Relaxed structures: AuGa2 on CdSe(10-10)

The contact is strained to fit the semiconductor's face, in one or more orientations, and the learned potential PET-MAD chose the terminations. DFT then relaxed each cell, with the semiconductor's middle held.

A periodic cell with two interfaces (Au16Cd27Ga33Se28), relaxed in r2SCAN:
104
Lattice="4.3461 7.0889 0 -4.3461 7.0889 0 -2.146 2.8796 40.8653" pbc="T T T"
Se 0 0.879 0.627
Cd 0 3.544 0.627
Se 0 7.968 0.627
Cd 0 10.633 0.627
Se 0 4.424 3.137
Cd -4.346 7.089 3.137
Cd 0 7.088 3.137
Se 0 11.513 3.137
Cd -2.173 3.544 4.391
Se -2.173 7.968 4.391
Se 2.173 7.968 4.391
Cd -2.173 10.633 4.391
Se -2.171 4.405 6.898
Cd 2.176 7.038 6.87
Cd -2.169 7.063 6.869
Se -2.17 11.469 6.939
Se -4.342 7.925 8.106
Se 0.004 7.927 8.106
Cd -0.02 3.491 8.154
Cd 0.026 10.582 8.157
Cd -4.285 7.062 10.62
Cd -0.052 7.061 10.619
Se -0.127 4.389 10.688
Se 0.13 11.478 10.692
Se 2.177 8.166 11.601
Se -2.168 8.148 11.739
Ga -2.168 3.612 12.038
Cd -2.173 10.871 12.116
Ga 0.089 4.89 14.093
Ga -0.059 11.98 14.095
Ga -2.16 8.211 14.248
Ga 2.185 8.197 14.156
Au -2.158 3.69 14.582
Au -2.158 10.716 14.903
Au -4.359 7.182 15.086
Au 0.037 7.18 15.086
Ga -0.044 2.558 15.768
Ga 0.073 9.645 15.767
Ga -2.161 5.982 15.917
Ga -2.161 13.084 16.052
Ga -2.155 3.725 17.402
Ga -2.155 10.806 17.59
Ga -4.35 7.209 17.717
Ga 0.038 7.209 17.717
Au -4.372 9.676 18.434
Au 0.062 9.676 18.433
Au -2.156 6.055 18.605
Au -2.156 13.147 18.721
Ga -2.155 8.524 19.461
Ga 2.191 8.507 19.549
Ga 0.001 4.915 19.653
Ga 0.034 12.005 19.653
Ga -4.343 9.719 21.115
Ga 0.035 9.719 21.115
Ga -2.153 6.137 21.242
Ga -2.153 13.228 21.313
Au -2.154 8.595 22.095
Au 2.192 8.595 22.186
Au 0.007 4.968 22.325
Au 0.033 12.057 22.325
Ga -4.315 7.435 23.058
Ga 0.007 7.435 23.058
Ga -2.153 3.874 23.326
Ga -2.153 10.952 23.288
Ga -2.152 8.693 24.801
Ga 2.194 8.71 24.861
Ga 0.011 5.081 25.001
Ga 0.03 12.17 25.001
Au -4.319 7.545 25.674
Au 0.014 7.545 25.674
Au -2.153 11.09 26.015
Au -2.152 4.012 26.059
Ga -2.153 6.512 26.694
Ga -4.326 9.87 26.697
Ga 0.021 9.87 26.697
Ga -2.153 13.601 26.667
Cd -2.151 10.127 28.717
Cd 2.195 10.122 28.735
Se -2.151 7.344 29.035
Se -2.152 14.419 29.019
Cd 0.023 6.379 30.234
Se -4.321 10.817 30.197
Se 0.018 10.817 30.197
Cd 0.02 13.468 30.234
Se -4.321 7.292 32.739
Se 0.026 7.292 32.739
Cd -4.321 9.953 32.702
Cd 0.023 9.953 32.702
Se -2.149 3.745 33.965
Cd -2.148 6.404 33.968
Se -2.149 10.834 33.967
Cd -2.148 13.493 33.969
Se -2.146 7.303 36.474
Cd -2.146 9.968 36.474
Cd 2.2 9.968 36.474
Se -2.146 14.392 36.474
Cd 0.027 6.424 37.729
Se -4.319 10.848 37.729
Se 0.027 10.848 37.729
Cd 0.027 13.512 37.729
Se -4.319 7.303 40.238
Se 0.027 7.303 40.238
Cd -4.319 9.968 40.238
Cd 0.027 9.968 40.238
